Relaxed point defects in TeGe2Se (R3m)

Each is one defect in a periodic cell, named by the atoms that it adds and removes. Nearby atoms may have rearranged, and its site needn't be the most stable one. Unless it was free, the lattice is the bulk crystal's, which may come from another functional.

One Se vacancy (Ge24Se11Te12, charge +2), relaxed in r2SCAN+rVV10:
47
Lattice="-8.0966 2.3373 -7.0538 -2.0242 -8.1805 -7.0538 -10.1208 1.1686 7.0538" pbc="T T T"
Se -10.159 -3.551 -10.485
Ge -10.11 -5.84 -9.236
Ge -6.107 -5.801 -9.212
Ge -8.084 -2.393 -9.214
Ge -12.056 -2.289 -9.216
Te -12.159 -4.676 -7.101
Te -16.221 -4.692 -7.023
Te -8.11 -4.669 -7.031
Te -10.138 -1.214 -6.978
Te -8.149 2.32 -6.956
Ge -14.133 -3.513 -5.551
Ge -8.116 -7.002 -5.507
Ge -18.18 -3.469 -5.504
Ge -10.11 -3.523 -5.485
Ge -6.073 -3.493 -5.518
Ge -12.095 0.039 -5.489
Ge -3.991 -7.004 -5.434
Ge -8.081 0.071 -5.437
Se -14.261 -5.841 -3.387
Se -6.106 -5.807 -3.374
Se -16.255 -2.384 -3.442
Se -12.273 -2.361 -3.396
Se -8.058 -2.395 -3.389
Se -4.041 -2.34 -3.433
Se -14.221 1.076 -3.367
Se -10.168 1.137 -3.436
Se -6.123 1.148 -3.433
Ge -14.205 -1.177 -2.151
Ge -10.057 -1.181 -2.167
Ge -5.989 -1.106 -2.154
Ge -12.38 -4.513 -2.063
Ge -1.98 -1.143 -2.139
Ge -12.119 2.402 -2.143
Ge -7.903 -4.575 -2.037
Ge -16.163 2.079 -2.041
Te -8.107 -0.018 -0.065
Te -14.121 -3.546 0.016
Te -10.148 -3.505 0.036
Te -6.117 -3.536 -0.035
Te -16.214 0.062 0.012
Te -12.093 0.037 0.09
Te -4.095 0.009 0.067
Ge -8.094 -2.299 1.496
Ge -10.013 1.239 1.514
Ge -12.07 -2.291 1.593
Ge -14.108 1.22 1.579
Se -10.158 -1.253 3.677

One Se vacancy (Ge24Se11Te12, charge -2), loosely relaxed in r2SCAN+rVV10:
47
Lattice="-8.0966 2.3373 -7.0538 -2.0242 -8.1805 -7.0538 -10.1208 1.1686 7.0538" pbc="T T T"
Se -10.175 -3.612 -10.452
Ge -10.076 -5.879 -9.156
Ge -12.156 -2.404 -9.189
Ge -8.151 -2.305 -9.156
Ge -5.997 -5.884 -9.141
Te -16.267 -4.77 -7.025
Te -12.217 -4.756 -7.016
Te -8.078 -4.774 -7.04
Te -4.049 -4.757 -6.95
Te -14.225 -1.235 -6.959
Te -10.13 -1.246 -6.961
Te -6.08 -1.207 -6.992
Te -8.061 2.237 -7.026
Ge -10.101 -3.652 -5.679
Ge -4.004 -7.091 -5.49
Ge -14.271 -3.551 -5.467
Ge -18.197 -3.547 -5.452
Ge -8.041 -0.055 -5.451
Ge -5.989 -3.511 -5.449
Ge -8.231 -6.92 -5.327
Ge -12.284 0.028 -5.306
Ge -10.109 -5.403 -3.84
Se -14.085 1.001 -3.487
Se -14.189 -5.972 -3.355
Se -6.087 -5.944 -3.4
Se -16.236 -2.454 -3.353
Se -12.127 -2.391 -3.358
Se -8.127 -2.371 -3.362
Se -4.14 -2.437 -3.373
Se -10.145 1.07 -3.37
Se -6.109 1.074 -3.344
Ge -8.153 -4.712 -2.254
Ge -11.984 -4.707 -2.22
Ge -12.119 2.223 -2.164
Ge -14.074 -1.16 -2.094
Ge -10.108 -1.2 -2.082
Ge -6.068 -1.207 -2.072
Ge -2.001 -1.246 -2.112
Te -10.128 -3.573 0.088
Te -12.153 -0.055 0.094
Te -8.111 -0.058 0.133
Te -4.099 -0.085 0.145
Ge -14.119 1.14 1.595
Ge -8.045 -2.361 1.663
Ge -12.036 -2.337 1.655
Ge -9.924 1.268 1.735
Se -10.239 -1.289 3.705

One Se vacancy (Ge24Se11Te12, charge -3, atomic moments summing to 0.6 μB), loosely relaxed in r2SCAN+rVV10:
47
Lattice="-8.0966 2.3373 -7.0538 -2.0242 -8.1805 -7.0538 -10.1208 1.1686 7.0538" pbc="T T T"
Se -10.173 -3.61 -10.445
Ge -12.116 -2.395 -9.152
Ge -8.126 -2.274 -9.167
Ge -10.067 -5.86 -9.14
Ge -5.996 -5.886 -9.144
Te -8.069 2.271 -7.055
Te -16.259 -4.75 -7.031
Te -8.108 -4.75 -7
Te -12.199 -4.747 -6.987
Te -4.068 -4.739 -6.967
Te -14.222 -1.233 -6.97
Te -10.145 -1.232 -7.021
Te -6.094 -1.194 -7.011
Ge -4.013 -7.068 -5.508
Ge -14.232 -3.555 -5.468
Ge -18.187 -3.533 -5.458
Ge -6.008 -3.504 -5.462
Ge -8.079 -0.047 -5.498
Ge -10.099 -3.716 -5.439
Ge -12.223 0.012 -5.37
Ge -8.203 -6.928 -5.318
Ge -10.125 -5.664 -3.703
Se -14.083 1.015 -3.507
Se -14.207 -5.951 -3.363
Se -6.101 -5.949 -3.39
Se -16.252 -2.43 -3.371
Se -12.124 -2.372 -3.393
Se -8.148 -2.382 -3.39
Se -4.156 -2.418 -3.379
Se -10.155 1.09 -3.368
Se -6.133 1.076 -3.356
Ge -11.982 -4.746 -2.211
Ge -8.16 -4.749 -2.245
Ge -12.126 2.228 -2.153
Ge -1.997 -1.277 -2.088
Ge -10.105 -1.192 -2.109
Ge -6.066 -1.208 -2.091
Ge -14.065 -1.139 -2.122
Te -10.134 -3.561 0.079
Te -12.161 -0.053 0.079
Te -8.114 -0.055 0.14
Te -4.106 -0.059 0.102
Ge -12.042 -2.324 1.644
Ge -14.108 1.151 1.585
Ge -8.023 -2.358 1.671
Ge -9.897 1.255 1.782
Se -10.24 -1.268 3.653

One Te vacancy (Ge24Se12Te11, charge +2), relaxed in r2SCAN+rVV10:
47
Lattice="-8.0966 2.3373 -7.0538 -2.0242 -8.1805 -7.0538 -10.1208 1.1686 7.0538" pbc="T T T"
Se -10.156 -3.497 -10.425
Ge -6.018 -5.883 -9.224
Ge -10.058 -5.809 -9.176
Ge -8.11 -2.288 -9.227
Ge -12.052 -2.282 -9.137
Te -12.161 -4.702 -7.04
Te -8.106 -4.686 -7.043
Te -4.078 -4.72 -6.977
Te -16.254 -4.629 -7.027
Te -14.157 -1.168 -7.032
Te -10.1 -1.16 -6.997
Te -6.118 -1.152 -6.964
Ge -8.066 -6.966 -5.527
Ge -14.1 -3.473 -5.511
Ge -10.079 -3.508 -5.527
Ge -6.034 -3.464 -5.538
Ge -12.114 0.02 -5.509
Ge -4.197 -6.879 -5.292
Ge -18.051 -3.413 -5.344
Ge -8.069 -0.17 -5.261
Se -5.965 -5.963 -3.49
Se -14.242 -5.866 -3.498
Se -10.151 -5.845 -3.465
Se -16.335 -2.434 -3.515
Se -8.144 -2.194 -3.496
Se -12.231 -2.426 -3.405
Se -4.004 -2.321 -3.367
Se -14.269 1.1 -3.414
Se -6.087 1.106 -3.386
Se -10.179 1.121 -3.329
Ge -8.13 -4.68 -2.282
Ge -14.17 -1.178 -2.154
Ge -1.975 -1.146 -2.201
Ge -16.181 2.283 -2.178
Ge -12.162 -4.659 -2.144
Ge -10.121 -1.091 -2.075
Ge -5.992 -1.124 -2.103
Ge -12.071 2.313 -2.082
Te -10.09 -3.583 0.026
Te -12.184 -0.027 0.013
Te -8.121 -0.005 0.021
Te -4.032 0.013 0.053
Ge -12.062 -2.346 1.529
Ge -14.135 1.246 1.539
Ge -10.09 1.181 1.527
Ge -8.026 -2.289 1.552
Se -10.158 -1.254 3.532

One Te vacancy (Ge24Se12Te11, charge -2), loosely relaxed in r2SCAN+rVV10:
47
Lattice="-8.0966 2.3373 -7.0538 -2.0242 -8.1805 -7.0538 -10.1208 1.1686 7.0538" pbc="T T T"
Se -10.132 -3.566 -10.394
Ge -8.09 -2.376 -9.154
Ge -6.103 -5.853 -9.126
Ge -10.078 -5.829 -9.11
Ge -12.03 -2.268 -9.123
Te -3.946 -4.802 -6.991
Te -16.296 -4.658 -6.96
Te -6.079 -1.236 -6.998
Te -12.163 -4.688 -6.932
Te -8.053 -4.68 -6.93
Te -14.176 -1.213 -6.945
Te -10.105 -1.142 -6.944
Ge -18.935 -3.893 -6.816
Ge -8.432 1.363 -6.801
Ge -3.803 -7.336 -5.584
Ge -5.896 -3.513 -5.462
Ge -8.014 -6.975 -5.404
Ge -14.168 -3.476 -5.389
Ge -10.048 -3.412 -5.358
Ge -12.1 -0.031 -5.423
Se -10.111 -5.872 -3.477
Se -16.252 -2.418 -3.352
Se -12.091 -2.45 -3.388
Se -4.077 -2.353 -3.364
Se -8.127 -2.348 -3.4
Se -6.109 1.145 -3.36
Se -10.121 1.166 -3.366
Se -14.109 -5.882 -3.282
Se -6.083 -5.916 -3.343
Se -14.195 1.077 -3.319
Ge -12.059 -4.758 -2.062
Ge -8.026 -4.654 -2.135
Ge -10.109 -1.244 -2.099
Ge -6.015 -1.105 -2.125
Ge -16.239 2.35 -2.091
Ge -12.081 2.342 -2.079
Ge -1.84 -1.085 -2.021
Ge -14.296 -1.187 -1.947
Te -10.054 -3.496 0.104
Te -4.057 -0.052 0.111
Te -12.14 -0.023 0.08
Te -8.07 -0.012 0.125
Ge -14.213 1.137 1.532
Ge -12.079 -2.339 1.565
Ge -10.056 1.207 1.625
Ge -7.999 -2.305 1.669
Se -10.133 -1.236 3.677

One Te vacancy (Ge24Se12Te11, charge -1, atomic moments summing to 0.6 μB), loosely relaxed in r2SCAN+rVV10:
47
Lattice="-8.0966 2.3373 -7.0538 -2.0242 -8.1805 -7.0538 -10.1208 1.1686 7.0538" pbc="T T T"
Se -10.107 -3.571 -10.379
Ge -6.089 -5.857 -9.124
Ge -10.065 -5.836 -9.098
Ge -8.088 -2.369 -9.145
Ge -12.015 -2.287 -9.125
Te -14.172 -1.216 -6.953
Te -6.082 -1.18 -6.988
Te -3.984 -4.79 -6.943
Te -12.172 -4.675 -6.922
Te -8.053 -4.676 -6.916
Te -16.313 -4.642 -6.935
Te -10.113 -1.149 -6.95
Ge -8.494 1.333 -6.868
Ge -18.915 -3.85 -6.747
Ge -3.815 -7.333 -5.532
Ge -8.018 -6.982 -5.394
Ge -14.169 -3.471 -5.388
Ge -5.922 -3.481 -5.445
Ge -10.038 -3.428 -5.356
Ge -12.104 -0.038 -5.437
Se -10.097 -5.866 -3.475
Se -6.061 -5.922 -3.374
Se -12.125 -2.47 -3.359
Se -8.122 -2.356 -3.394
Se -4.041 -2.328 -3.353
Se -10.124 1.172 -3.367
Se -14.117 -5.889 -3.325
Se -16.27 -2.409 -3.341
Se -14.212 1.078 -3.327
Se -6.102 1.15 -3.346
Ge -12.037 -4.761 -2.104
Ge -8.019 -4.663 -2.145
Ge -10.103 -1.25 -2.109
Ge -6.01 -1.098 -2.111
Ge -1.83 -1.111 -2.115
Ge -16.221 2.344 -2.104
Ge -12.081 2.339 -2.088
Ge -14.315 -1.194 -1.954
Te -10.065 -3.515 0.087
Te -12.138 -0.019 0.1
Te -8.073 -0.024 0.114
Te -4.059 -0.049 0.133
Ge -12.081 -2.348 1.568
Ge -14.195 1.155 1.555
Ge -10.056 1.194 1.609
Ge -7.981 -2.316 1.658
Se -10.123 -1.239 3.645

One Ge vacancy (Ge23Se12Te12, charge -2), relaxed in r2SCAN+rVV10:
47
Lattice="-8.0966 2.3373 -7.0538 -2.0242 -8.1805 -7.0538 -10.1208 1.1686 7.0538" pbc="T T T"
Se -10.17 -3.426 -10.588
Ge -12.049 -2.312 -9.255
Ge -8.145 -2.339 -9.265
Ge -6.079 -5.9 -9.245
Te -8.167 -4.713 -7.064
Te -16.229 -4.679 -7.005
Te -12.139 -4.687 -7.032
Te -4.09 -4.695 -6.993
Te -14.181 -1.179 -6.984
Te -10.134 -1.169 -6.991
Te -6.111 -1.196 -6.998
Te -8.114 2.328 -6.977
Ge -8.065 -6.981 -5.509
Ge -18.172 -3.455 -5.469
Ge -14.11 -3.485 -5.489
Ge -10.09 -3.482 -5.497
Ge -6.133 -3.532 -5.514
Ge -3.985 -6.962 -5.441
Ge -8.019 0.043 -5.433
Ge -12.049 0.057 -5.419
Se -4.012 -2.343 -3.469
Se -5.998 1.047 -3.516
Se -10.228 1.115 -3.455
Se -14.197 -5.877 -3.401
Se -10.177 -5.885 -3.377
Se -6.097 -5.899 -3.399
Se -16.265 -2.387 -3.402
Se -12.208 -2.395 -3.41
Se -8.16 -2.353 -3.396
Se -14.255 1.13 -3.398
Ge -10.148 -1.068 -2.162
Ge -6.006 -1.112 -2.198
Ge -12.075 2.277 -2.163
Ge -12.097 -4.647 -2.114
Ge -8.028 -4.644 -2.127
Ge -14.139 -1.145 -2.115
Ge -1.981 -1.146 -2.148
Ge -16.164 2.358 -2.109
Te -10.137 -3.523 0.049
Te -12.16 -0.02 0.005
Te -8.116 0.018 0.01
Te -4.066 -0.01 0.05
Ge -10.095 1.18 1.539
Ge -12.138 -2.391 1.65
Ge -8.049 -2.279 1.559
Ge -14.207 1.211 1.626
Se -10.159 -1.19 3.638

One interstitial Se atom (Ge24Se13Te12, charge -2), loosely relaxed in r2SCAN+rVV10:
49
Lattice="-8.0966 2.3373 -7.0538 -2.0242 -8.1805 -7.0538 -10.1208 1.1686 7.0538" pbc="T T T"
Se -10.082 -3.466 -10.464
Ge -10.052 -5.805 -9.205
Ge -6.1 -5.795 -9.152
Ge -8.036 -2.402 -9.139
Te -4.139 -4.769 -6.991
Te -16.288 -4.67 -6.99
Te -12.217 -4.681 -7.012
Te -6.209 -1.22 -6.984
Te -8.366 -4.803 -6.882
Te -8.245 2.24 -6.929
Te -10.172 -1.393 -6.505
Ge -6.205 -3.605 -5.513
Ge -14.158 -3.469 -5.518
Ge -18.33 -3.553 -5.422
Ge -4.036 -6.99 -5.32
Ge -8.073 -0.006 -5.327
Ge -12.16 -0.015 -5.167
Ge -10.092 -3.631 -5.058
Ge -8.182 -6.877 -5.05
Se -4.404 -2.553 -4.117
Se -14.305 -5.498 -3.539
Se -6.29 -5.853 -3.366
Se -8.222 -2.503 -3.353
Se -16.255 -2.396 -3.357
Se -6.061 1.201 -3.416
Se -10.374 -5.988 -3.28
Se -12.27 -2.393 -3.333
Se -14.282 1.083 -3.315
Se -10.239 1.109 -3.349
Ge -12.252 -4.655 -2.071
Ge -3.651 -4.021 -2.146
Ge -14.177 -1.171 -2.058
Ge -10.071 -1.215 -2.091
Ge -5.303 -1.173 -2.148
Ge -12.151 2.387 -2.09
Ge -8.069 -4.658 -1.987
Ge -16.221 2.234 -2.042
Se -2.79 -1.599 -1.602
Te -6.036 -3.465 -0.128
Te -12.205 -0.016 -0.119
Te -10.173 -3.573 0.034
Te -8.14 -0.03 0.015
Te -4.261 0.087 0.567
Ge -12.144 -2.35 1.437
Ge -14.179 1.175 1.443
Ge -8.049 -2.308 1.505
Ge -10.064 1.206 1.474
Ge -12.045 0.029 3.241
Se -9.863 -1.47 3.556

One interstitial Te atom (Ge24Se12Te13, charge -2), relaxed in r2SCAN+rVV10:
49
Lattice="-8.0966 2.3373 -7.0538 -2.0242 -8.1805 -7.0538 -10.1208 1.1686 7.0538" pbc="T T T"
Se -10.111 -3.553 -10.437
Ge -5.954 -5.839 -9.206
Ge -12.03 -2.428 -9.197
Ge -8.064 -2.229 -9.187
Ge -10.03 -5.81 -9.149
Te -8.104 -4.689 -7.157
Te -12.182 -4.651 -6.989
Te -10.155 -1.184 -7.031
Te -14.193 -1.175 -6.831
Te -16.149 -4.746 -6.641
Ge -3.876 -7.007 -5.765
Ge -5.935 -3.49 -5.816
Ge -7.999 0.093 -5.717
Ge -8.067 -6.922 -5.535
Ge -10.037 -3.498 -5.525
Ge -12.129 0.041 -5.438
Ge -18.176 -3.469 -5.309
Ge -14.087 -3.456 -5.313
Se -10.461 -6.06 -4.11
Se -5.554 -6.309 -3.629
Se -8.273 -1.7 -3.564
Se -14.271 -6.03 -3.464
Se -16.275 -2.36 -3.406
Se -4.172 -2.385 -3.353
Se -12.079 -2.263 -3.431
Se -14.035 1.15 -3.443
Se -6.112 1.194 -3.422
Se -10.125 1.155 -3.342
Te -7.285 -4.238 -3.212
Ge -11.683 -4.556 -2.278
Ge -14.098 -1.128 -2.212
Ge -2.08 -1.196 -2.114
Ge -6.113 -1.02 -2.138
Ge -12.022 2.295 -2.078
Ge -9.254 -5.342 -1.966
Ge -10.13 -1.022 -2.043
Te -11.989 -6.977 -0.261
Te -14.05 -3.558 -0.191
Te -16.164 0.05 -0.115
Te -8.098 -0.009 0.049
Te -4.08 -0.018 0
Te -12.39 -0.113 0.127
Te -10.175 -3.393 0.407
Ge -10.264 1.108 1.453
Ge -8.01 -2.242 1.729
Ge -12.148 -2.248 1.895
Ge -14.096 1.148 1.898
Se -10.369 -1.199 3.578
Ge -7.744 0.381 4.73

One interstitial Te atom (Ge24Se12Te13, charge -1, atomic moments summing to 0.6 μB), loosely relaxed in r2SCAN+rVV10:
49
Lattice="-8.0966 2.3373 -7.0538 -2.0242 -8.1805 -7.0538 -10.1208 1.1686 7.0538" pbc="T T T"
Se -10.072 -3.54 -10.46
Ge -10.033 -5.822 -9.183
Ge -5.985 -5.825 -9.204
Ge -12.014 -2.424 -9.209
Ge -8.023 -2.25 -9.199
Te -8.094 -4.662 -7.156
Te -12.159 -4.661 -7.015
Te -10.138 -1.154 -7.036
Te -14.183 -1.159 -6.886
Te -16.116 -4.727 -6.736
Ge -3.902 -7.011 -5.706
Ge -5.977 -3.48 -5.75
Ge -8.007 0.101 -5.666
Ge -8.034 -6.895 -5.534
Ge -10.037 -3.48 -5.542
Ge -12.131 0.034 -5.451
Ge -14.061 -3.449 -5.385
Ge -18.147 -3.474 -5.326
Se -10.437 -6 -3.997
Se -5.582 -6.323 -3.581
Se -8.296 -1.756 -3.577
Se -14.224 -5.949 -3.453
Se -16.23 -2.354 -3.41
Se -4.091 -2.368 -3.384
Se -12.126 -2.292 -3.45
Se -14.121 1.158 -3.43
Se -6.073 1.187 -3.442
Se -10.127 1.134 -3.338
Te -7.305 -4.273 -3.164
Ge -11.964 -4.628 -2.351
Ge -14.101 -1.125 -2.201
Ge -6.09 -1.077 -2.18
Ge -2.014 -1.164 -2.114
Ge -12.038 2.265 -2.061
Ge -10.129 -1.053 -2.049
Ge -9.318 -5.308 -1.788
Te -12.017 -6.958 -0.193
Te -14.071 -3.543 -0.115
Te -16.166 0.057 -0.075
Te -8.075 0.011 0.04
Te -4.064 -0.007 0.002
Te -12.309 -0.082 0.133
Te -10.118 -3.391 0.376
Ge -10.197 1.119 1.465
Ge -7.982 -2.224 1.69
Ge -12.172 -2.264 1.83
Ge -14.098 1.148 1.822
Se -10.248 -1.161 3.597
Ge -7.981 0.206 4.696

One interstitial Ge atom (Ge25Se12Te12, charge +4), loosely relaxed in r2SCAN+rVV10:
49
Lattice="-8.0966 2.3373 -7.0538 -2.0242 -8.1805 -7.0538 -10.1208 1.1686 7.0538" pbc="T T T"
Te -10.099 -5.812 -14.006
Se -10.25 -3.612 -10.446
Ge -10.152 -5.867 -9.216
Ge -6.135 -5.837 -9.156
Ge -8.121 -2.431 -9.16
Ge -12.27 -2.577 -9.148
Te -8.197 -4.732 -7.055
Te -16.199 -4.685 -6.998
Te -12.231 -4.741 -6.973
Te -4.083 -4.701 -7.006
Te -6.099 -1.182 -7.003
Te -14.235 -1.206 -6.948
Te -10.182 -1.195 -6.942
Ge -6.119 -3.519 -5.562
Ge -8.301 -6.966 -5.459
Ge -10.197 -3.66 -5.483
Ge -4.019 -6.959 -5.419
Ge -14.139 -3.489 -5.445
Ge -18.072 -3.432 -5.441
Ge -12.184 -0.021 -5.4
Ge -8.047 0.035 -5.444
Se -6.14 -5.982 -3.411
Se -10.098 -5.818 -3.449
Se -14.196 -5.64 -3.417
Se -16.296 -2.406 -3.373
Se -12.215 -2.307 -3.434
Se -8.237 -2.345 -3.431
Se -14.186 1.091 -3.409
Se -10.228 1.09 -3.435
Se -6.229 1.092 -3.418
Se -4.457 -2.585 -3.349
Ge -8.047 -4.643 -2.16
Ge -12.088 -4.482 -2.137
Ge -14.205 -1.171 -2.11
Ge -6.346 -1.154 -2.122
Ge -10.154 -1.138 -2.143
Ge -16.015 2.331 -2.15
Ge -12.139 2.278 -2.135
Ge -3.056 -1.723 -1.6
Te -10.12 -3.521 0.056
Te -12.197 -0.036 0.059
Te -8.2 -0.038 0.073
Te -4.115 -0.01 0.129
Ge -12.088 -2.333 1.566
Ge -8.069 -2.306 1.602
Ge -10.166 1.134 1.557
Ge -14.134 1.2 1.579
Se -9.991 -1.331 3.642
Ge -11.166 0.545 4.706

One interstitial Ge atom (Ge25Se12Te12, charge +2), loosely relaxed in r2SCAN+rVV10:
49
Lattice="-8.0966 2.3373 -7.0538 -2.0242 -8.1805 -7.0538 -10.1208 1.1686 7.0538" pbc="T T T"
Se -10.128 -3.544 -10.433
Ge -10.126 -5.845 -9.191
Ge -6.022 -5.808 -9.166
Ge -7.995 -2.289 -9.191
Ge -11.758 -2.138 -9.119
Te -12.189 -4.679 -7.097
Te -8.165 -4.714 -6.991
Te -16.188 -4.64 -7.033
Te -6.099 -1.203 -6.978
Te -10.121 -1.133 -6.983
Te -4.064 -4.67 -6.946
Te -14.198 -1.18 -6.9
Ge -6.109 -3.532 -5.634
Ge -8.069 -7.071 -5.525
Ge -18.134 -3.479 -5.496
Ge -14.094 -3.501 -5.482
Ge -10.156 -3.446 -5.457
Ge -12.131 0.059 -5.482
Ge -8.034 0.085 -5.454
Ge -3.948 -6.966 -5.45
Se -6.02 -6.403 -3.776
Se -8.523 -2.228 -3.468
Se -14.181 -5.848 -3.419
Se -10.258 -5.829 -3.442
Se -16.242 -2.392 -3.394
Se -12.301 -2.428 -3.43
Se -14.27 1.064 -3.394
Se -10.18 1.075 -3.441
Se -6.07 1.153 -3.361
Se -3.726 -2.206 -3.339
Ge -6.16 -4.051 -3.019
Ge -12.21 -4.652 -2.155
Ge -8.578 -4.399 -2.136
Ge -14.197 -1.176 -2.138
Ge -10.297 -1.102 -2.119
Ge -5.855 -1.061 -2.105
Ge -1.767 -1.047 -2.102
Ge -12.135 2.23 -2.139
Ge -16.146 2.405 -2.121
Te -8.14 -0.074 -0.059
Te -4.044 -0.035 -0.023
Te -18.119 3.476 0.022
Te -10.12 -3.513 0.082
Te -12.208 0.007 0.126
Ge -10.064 1.212 1.486
Ge -8.051 -2.251 1.622
Ge -14.154 1.281 1.57
Ge -12.142 -2.207 1.662
Se -10.06 -1.196 3.636

One interstitial Ge atom (Ge25Se12Te12, charge +1, atomic moments summing to 0.6 μB), loosely relaxed in r2SCAN+rVV10:
49
Lattice="-8.0966 2.3373 -7.0538 -2.0242 -8.1805 -7.0538 -10.1208 1.1686 7.0538" pbc="T T T"
Se -10.178 -3.505 -10.46
Ge -10.127 -5.841 -9.207
Ge -6.039 -5.781 -9.161
Ge -8.044 -2.289 -9.19
Ge -11.85 -2.054 -9.172
Te -12.19 -4.64 -7.087
Te -8.176 -4.711 -6.99
Te -4.046 -4.695 -6.97
Te -16.188 -4.636 -7.01
Te -6.089 -1.198 -6.954
Te -10.123 -1.112 -6.957
Te -14.209 -1.153 -6.932
Ge -6.091 -3.562 -5.672
Ge -8.088 -7.082 -5.539
Ge -3.921 -6.995 -5.478
Ge -18.148 -3.483 -5.468
Ge -14.103 -3.475 -5.495
Ge -12.147 0.066 -5.473
Ge -10.154 -3.418 -5.433
Ge -8.048 0.069 -5.444
Se -6.014 -6.567 -3.826
Se -10.201 -5.84 -3.464
Se -14.191 -5.783 -3.413
Se -16.261 -2.362 -3.382
Se -12.27 -2.413 -3.426
Se -8.463 -2.204 -3.414
Se -3.773 -2.108 -3.367
Se -14.272 1.04 -3.364
Se -10.167 1.061 -3.387
Se -6.08 1.175 -3.365
Ge -6.115 -4.25 -3.172
Ge -12.149 -4.647 -2.172
Ge -8.444 -4.408 -2.144
Ge -14.192 -1.19 -2.125
Ge -10.264 -1.125 -2.072
Ge -5.857 -1.075 -2.116
Ge -1.807 -1.001 -2.121
Ge -12.136 2.172 -2.074
Ge -16.152 2.407 -2.135
Te -8.183 -0.035 -0.05
Te -4.054 -0.034 -0.039
Te -18.098 3.465 0.016
Te -10.147 -3.497 0.111
Te -12.218 0.007 0.163
Ge -10.076 1.246 1.502
Ge -8.08 -2.243 1.601
Ge -14.146 1.271 1.625
Ge -12.1 -2.265 1.682
Se -10.08 -1.194 3.64

Se in place of one Ge atom (Ge23Se13Te12, charge +2), relaxed in r2SCAN+rVV10:
48
Lattice="-8.0966 2.3373 -7.0538 -2.0242 -8.1805 -7.0538 -10.1208 1.1686 7.0538" pbc="T T T"
Se -10.158 -3.559 -10.473
Ge -10.064 -5.816 -9.2
Ge -6.038 -5.807 -9.174
Ge -12.105 -2.363 -9.223
Ge -8.066 -2.34 -9.191
Te -16.157 -4.745 -7.078
Te -12.17 -4.689 -7
Te -8.107 -4.685 -7.022
Te -4.072 -4.684 -6.985
Te -14.164 -1.167 -7.001
Te -10.149 -1.179 -7.02
Te -6.082 -1.185 -6.97
Se -18.094 -3.45 -5.845
Ge -8.064 -6.983 -5.509
Ge -4.016 -6.995 -5.51
Ge -10.079 -3.489 -5.517
Ge -6.04 -3.491 -5.469
Ge -14.082 -3.431 -5.457
Ge -12.097 0.029 -5.496
Ge -8.071 0.025 -5.503
Se -10.142 -5.86 -3.443
Se -6.124 -5.912 -3.407
Se -12.206 -2.394 -3.399
Se -8.182 -2.377 -3.385
Se -4.12 -2.388 -3.441
Se -16.181 -2.34 -3.364
Se -14.232 1.13 -3.385
Se -6.133 1.14 -3.415
Se -14.157 -5.85 -3.331
Se -10.222 1.109 -3.313
Ge -8.082 -4.677 -2.157
Ge -6.073 -1.126 -2.164
Ge -16.168 2.388 -2.17
Ge -12.075 -4.668 -2.145
Ge -14.171 -1.179 -2.121
Ge -10.107 -1.192 -2.14
Ge -1.986 -1.154 -2.142
Ge -12.141 2.367 -2.143
Te -0.154 -0.098 -0.12
Te -10.122 -3.415 -0.009
Te -8.114 -0.015 0.048
Te -4.07 -0.027 0.034
Te -12.19 -0.027 0.14
Ge -12.157 -2.309 1.636
Ge -7.985 -2.286 1.606
Ge -14.16 1.135 1.645
Ge -10.086 1.188 1.573
Se -10.146 -1.194 3.683

Se in place of one Ge atom (Ge23Se13Te12, charge +1, atomic moments summing to 0.6 μB), relaxed in r2SCAN+rVV10:
48
Lattice="-8.0966 2.3373 -7.0538 -2.0242 -8.1805 -7.0538 -10.1208 1.1686 7.0538" pbc="T T T"
Se -10.147 -3.556 -10.462
Ge -10.061 -5.812 -9.193
Ge -6.031 -5.806 -9.169
Ge -12.092 -2.355 -9.211
Ge -8.053 -2.326 -9.169
Te -16.12 -4.762 -7.066
Te -12.176 -4.697 -6.995
Te -8.12 -4.69 -7.026
Te -4.072 -4.69 -6.977
Te -14.181 -1.182 -6.991
Te -10.151 -1.2 -7.034
Te -6.093 -1.189 -6.968
Se -18.004 -3.41 -5.855
Ge -8.06 -6.983 -5.516
Ge -4.009 -7.015 -5.52
Ge -10.079 -3.488 -5.515
Ge -6.034 -3.489 -5.461
Ge -12.096 0.033 -5.512
Ge -8.077 0.045 -5.514
Ge -14.085 -3.453 -5.439
Se -14.214 -5.867 -3.369
Se -10.159 -5.877 -3.425
Se -6.134 -5.905 -3.413
Se -12.207 -2.393 -3.413
Se -8.181 -2.393 -3.393
Se -4.149 -2.401 -3.434
Se -14.239 1.126 -3.411
Se -6.128 1.152 -3.403
Se -16.161 -2.323 -3.321
Se -10.239 1.1 -3.32
Ge -12.09 -4.671 -2.152
Ge -8.076 -4.675 -2.16
Ge -16.17 2.376 -2.16
Ge -12.147 2.373 -2.158
Ge -14.146 -1.159 -2.117
Ge -10.093 -1.205 -2.149
Ge -6.062 -1.115 -2.149
Ge -1.97 -1.141 -2.133
Te -0.186 -0.109 -0.128
Te -10.144 -3.383 -0.025
Te -8.12 -0.013 0.046
Te -4.09 -0.016 0.015
Te -12.191 -0.027 0.147
Ge -12.135 -2.309 1.633
Ge -8.01 -2.283 1.603
Ge -14.139 1.148 1.647
Ge -10.077 1.191 1.588
Se -10.163 -1.214 3.676
